Relaxed structures: Pb3In on amorphous SiO2

The learned potential PET-MAD made the oxide and the electrode by melting and quenching. DFT then relaxed the atoms toward forces of 0.1 eV/Å.

A periodic stack of oxide and electrode (In10O68Pb31Si34), relaxed in r2SCAN:
143
Lattice="10.5 0 0 0 10.5 0 0 0 26.9835" pbc="T T T"
O 7.218 7.779 0.12
O 5.609 5.658 0.394
Si 3.848 8.784 0.49
Si 5.474 4.098 0.796
O 6.993 3.539 0.908
O 9.662 4.258 0.866
Si 0.558 5.105 0.985
Si 6.202 6.993 1.093
O 7.565 10.221 1.187
O 1.877 4.207 1.271
O 4.965 7.998 1.357
O 3.134 9.84 1.468
Si 8.437 3.523 1.659
O 8.852 1.978 1.843
O 2.761 1.898 1.996
O 4.493 3.968 2.089
O 0.349 6.119 2.227
Si 8.364 0.522 2.341
Si 2.938 3.48 2.252
O 7.044 6.566 2.409
Si 2.918 0.422 2.63
O 9.649 10.127 2.699
O 8.16 4.245 3.091
O 1.624 10.486 3.47
O 7.414 0.726 3.63
Si 7.698 5.707 3.621
O 4.145 0.506 3.686
Si 0.126 6.608 3.748
O 2.594 3.858 3.782
O 0.482 8.163 3.82
Si 0.251 9.737 3.805
O 9.063 6.399 4.178
O 5.161 7.852 4.327
O 1.194 5.88 4.729
O 0.381 2.227 4.849
O 6.524 5.568 4.751
Si 2.426 4.881 5.018
Si 7.119 0.685 5.217
Si 5.239 6.454 5.215
Si 4.241 0.755 5.286
O 3.85 5.626 5.286
O 10.228 10.192 5.272
O 5.708 1.451 5.53
O 6.877 9.616 5.638
Si 5.5 8.745 5.687
Si 10.009 1.196 5.829
O 2.958 1.569 5.818
O 8.399 1.372 5.985
Si 1.565 2.377 6.027
O 4.303 9.791 6.012
O 1.985 3.924 6.27
O 5.55 7.355 6.589
O 0.533 1.586 7.088
Pb 8.525 5.04 8.353
In 9.247 8.243 8.648
Pb 1.058 6.191 9.171
Pb 3.143 9.149 9.237
Pb 4.669 1.487 9.296
In 9.913 0.53 9.685
Pb 6.093 7.863 9.944
Pb 5.92 4.683 10.216
Pb 10.135 3.433 10.527
Pb 2.872 3.941 10.527
Pb 7.316 1.96 10.797
Pb 2.042 0.93 11.152
Pb 8.816 6.142 11.322
In 3.505 6.864 11.4
Pb 0.694 8.42 11.375
In 8.172 9.45 11.469
Pb 5.037 10.269 11.865
In 5.847 4.39 13.249
Pb 1.441 3.563 13.434
Pb 9.617 0.911 13.604
Pb 0.683 6.513 14.086
Pb 2.234 10.197 14.289
Pb 8.829 3.985 14.606
Pb 3.771 6.389 14.83
Pb 4.061 2.481 14.931
Pb 5.357 9.109 15.16
In 6.872 1.285 15.259
Pb 8.301 7.421 15.256
In 0.78 1.956 16.442
Pb 6.234 5.04 16.378
In 9.177 10.141 16.517
Pb 1.058 8.291 16.79
Pb 2.711 4.385 17.157
Pb 3.189 0.208 17.321
Pb 10.103 5.482 17.264
Pb 8.563 2.717 17.622
Pb 4.158 7.509 17.916
Pb 5.376 2.443 18.199
Pb 6.332 9.91 18.157
In 7.546 7.143 18.401
In 5.48 5.128 19.577
O 0.351 8.084 19.852
O 1.232 2.667 20.459
O 0.735 5.435 20.661
O 1.956 10.438 20.764
Si 0.915 9.17 20.99
Si 0.232 6.923 21.063
Si 0.631 3.942 21.316
Si 1.877 1.474 21.402
O 9.589 3.613 21.59
O 10.061 9.836 21.584
O 9.259 6.799 21.749
O 3.225 2.206 21.99
O 1.239 7.877 22.003
O 7.041 3.458 22.256
O 4.091 7.517 22.358
O 8.692 1.262 22.518
Si 8.54 2.851 22.537
O 6.894 7.941 22.46
O 0.865 1.295 22.673
O 1.474 4.003 22.713
Si 10.02 0.397 22.793
O 3.888 4.893 22.751
Si 8.202 7.094 22.95
Si 3.008 3.528 22.965
Si 5.436 8.04 23.171
Si 3.835 6.336 23.514
O 7.57 5.756 23.576
Si 7.166 4.226 23.726
O 5.241 9.538 23.729
O 8.551 3.405 24.096
O 8.955 7.855 24.15
O 10.042 10.23 24.24
O 5.186 6.863 24.325
O 3.371 3.045 24.461
O 5.894 3.921 24.635
O 2.601 6.336 24.564
O 5.293 1.329 24.96
Si 9.929 8.816 25.001
Si 4.809 2.839 25.171
O 0.874 8.158 25.184
Si 5.489 10.249 25.158
O 7.006 9.965 25.626
Si 1.802 7.008 25.82
O 4.482 9.638 26.257
O 9.324 9.126 26.468
O 0.876 5.92 26.599
O 4.657 3.196 26.722
O 2.81 7.697 26.881
Si 7.772 9.278 26.873

A periodic stack of oxide and electrode (In10O68Pb31Si34), relaxed in r2SCAN:
143
Lattice="10.5 0 0 0 10.5 0 0 0 27.9478" pbc="T T T"
O 5.176 1.638 0.158
O 8.125 8.5 0.808
Si 9.519 7.671 0.907
O 3.095 0.399 1.14
Si 6.638 9.023 1.105
O 10.496 8.774 1.529
Si 5.734 1.463 1.661
O 6.502 0.042 1.754
O 9.756 6.332 1.823
O 6.131 7.884 2.113
O 6.359 2.891 2.223
O 0.935 0.454 2.338
O 1.891 6.155 2.429
O 4.073 4.511 2.503
Si 2.521 0.801 2.64
O 4.421 1.739 2.716
Si 10.46 9.785 2.768
Si 0.354 5.76 2.896
Si 4.978 3.292 3.072
O 0.315 4.145 3.067
Si 3.255 5.75 3.225
O 9 10.382 3.249
O 2.096 2.236 3.368
O 4.295 6.945 3.519
Si 5.816 7.487 3.619
O 3.085 10.17 3.697
Si 0.748 2.898 4.024
O 0.532 9.01 4.068
O 9.87 2.08 4.306
O 6.801 6.399 4.362
O 10.473 6.353 4.351
O 6.031 8.834 4.506
Si 8.91 0.801 4.613
O 5.195 3.564 4.623
O 2.735 5.332 4.676
O 7.361 1.199 5.016
Si 3.359 10.149 5.297
O 4.483 0.849 5.455
O 1.302 3.314 5.507
Si 0.437 9.43 5.627
O 9.661 10.441 5.798
Si 6.026 1.076 6.01
Si 2.181 4.585 5.977
Si 7.137 6.242 5.973
Si 10.342 6.501 5.952
O 1.859 10.18 5.988
Si 5.722 8.836 6.116
O 4.082 8.883 6.073
Si 5.173 3.824 6.231
O 8.748 6.14 6.277
O 0.153 8.037 6.418
O 6.268 4.985 6.527
O 1.035 5.579 6.649
O 3.619 4.152 6.708
O 6.463 7.538 6.726
O 6.303 10.183 6.818
O 5.832 2.457 6.852
Pb 2.547 0.608 9.05
Pb 2.418 5.077 9.942
Pb 0.397 2.632 9.98
Pb 4.543 2.791 10.176
Pb 5.434 6.336 10.302
Pb 2.845 8.236 10.337
Pb 7.68 1.495 10.426
Pb 10.237 7.368 10.643
Pb 8.354 4.634 10.763
In 5.033 10.333 11.02
In 10.201 10.326 11.012
Pb 7.445 8.582 11.382
Pb 2.423 1.165 12.236
In 0.595 5.064 12.451
Pb 9.62 2.41 12.978
Pb 3.525 4.073 12.963
In 6.343 5.349 12.97
In 4.438 8.015 13.073
Pb 6.318 2.145 13.285
In 1.388 8.166 13.276
Pb 8.886 6.84 14.014
In 6.702 9.551 14.521
Pb 9.746 9.959 14.564
Pb 2.284 0.389 15.474
In 5.404 6.429 15.503
Pb 8.054 4.123 15.607
Pb 2.194 6.282 15.699
Pb 0.775 3.352 15.845
Pb 4.259 3.268 16.235
Pb 5.154 0.035 17.063
Pb 7.491 7.847 17.216
In 9.995 6.221 17.411
Pb 1.181 8.74 17.56
Pb 9.091 10.453 17.612
In 7.085 2.153 17.756
Pb 4.171 7.733 17.997
Pb 1.684 1.558 18.372
Pb 6.013 4.99 18.386
Pb 2.413 4.763 18.587
Pb 9.662 3.433 18.654
Pb 4.521 2.358 19.461
O 9.398 8.934 20.525
O 1.814 8.138 21.134
O 7.36 7.401 21.351
Si 0.355 8.823 21.371
O 4.612 7.926 21.639
O 0.719 10.391 21.562
O 3.027 5.915 21.808
Si 8.547 8.408 21.852
O 5.598 5.489 22.039
Si 3.042 7.524 22.005
Si 5.954 7.085 22.126
O 1.359 2.235 22.488
O 10.016 8.008 22.564
O 3.633 3.583 22.703
Si 4.148 5.108 22.679
Si 0.86 0.755 22.893
O 7.815 9.341 22.993
Si 2.204 3.258 23.414
O 2.809 7.815 23.596
O 6.234 7.45 23.685
O 1.347 4.603 23.766
O 10.037 0.686 23.892
O 1.788 10.489 24.032
O 4.184 5.695 24.203
Si 7.124 8.652 24.316
O 2.512 2.542 24.822
Si 3.375 6.949 24.865
Si 0.503 0.019 25.076
O 10.239 6.272 25.073
Si 1 5.259 25.229
O 6.122 9.597 25.178
O 8.257 8.025 25.288
O 0.125 9.048 25.604
O 2.199 6.24 25.728
Si 9.756 7.666 25.78
O 4.21 7.903 25.858
O 0.701 1.167 26.22
Si 1.645 2.513 26.188
O 0.858 3.957 26.242
Si 4.991 9.247 26.311
O 3.921 10.455 26.56
O 9.85 7.276 27.341
O 2.737 2.301 27.353
Si 3.694 1.054 27.742
O 5.756 8.984 27.709
